Relaxed crystal structures

La3Zn9Al2 (Immm), relaxed in r2SCAN+rVV10:
{"group": "Immm", "cell": {"a": 4.506, "b": 8.752, "c": 13.657}, "sites": [["La", "2a", 0, 0, 0], ["La", "4i", 0, 0, 0.2873], ["Zn", "2d", 0.5, 0, 0.5], ["Zn", "8l", 0, 0.2863, 0.14], ["Zn", "8l", 0, 0.3575, 0.3481], ["Al", "4h", 0, 0.1773, 0.5]]}

CaLa2Zn8 (Immm), relaxed in r2SCAN+rVV10:
{"group": "Immm", "cell": {"a": 4.49, "b": 6.855, "c": 14.713}, "sites": [["Ca", "2a", 0, 0, 0], ["La", "4j", 0.5, 0, 0.3571], ["Zn", "4h", 0, 0.1812, 0.5], ["Zn", "4i", 0, 0, 0.211], ["Zn", "8l", 0, 0.3179, 0.3404]]}

La2Cu5Zn12 (R-3m), relaxed in r2SCAN+rVV10:
{"group": "R-3m", "cell": {"a": 8.855, "c": 12.89}, "sites": [["La", "6c", 0, 0, 0.3402], ["Cu", "6c", 0, 0, 0.1001], ["Cu", "9d", 0.5, 0, 0.5], ["Zn", "18f", 0.2841, 0, 0], ["Zn", "18h", 0.1625, 0.8375, 0.1793]]}

La3Zn3Ga2 (Cmcm), relaxed in r2SCAN+rVV10:
{"group": "Cmcm", "cell": {"a": 4.571, "b": 10.801, "c": 15.108}, "sites": [["La", "4c", 0, 0.1078, 0.25], ["La", "8f", 0, 0.3979, 0.1046], ["Zn", "4c", 0, 0.8143, 0.25], ["Zn", "8f", 0, 0.1154, 0.0343], ["Ga", "8f", 0, 0.303, 0.6002]]}

La2Mg5Zn12 (R-3m), relaxed in r2SCAN+rVV10:
{"group": "R-3m", "cell": {"a": 9.27, "c": 13.72}, "sites": [["La", "6c", 0, 0, 0.3432], ["Mg", "6c", 0, 0, 0.0998], ["Mg", "9d", 0.5, 0, 0.5], ["Zn", "18f", 0.2898, 0, 0], ["Zn", "18h", 0.16, 0.84, 0.4861]]}

LaZn4 (I4/mmm), relaxed in r2SCAN+rVV10:
{"group": "I4/mmm", "cell": {"a": 4.363, "c": 10.016}, "sites": [["La", "2a", 0, 0, 0], ["Zn", "4d", 0, 0.5, 0.25], ["Zn", "4e", 0, 0, 0.3782]]}
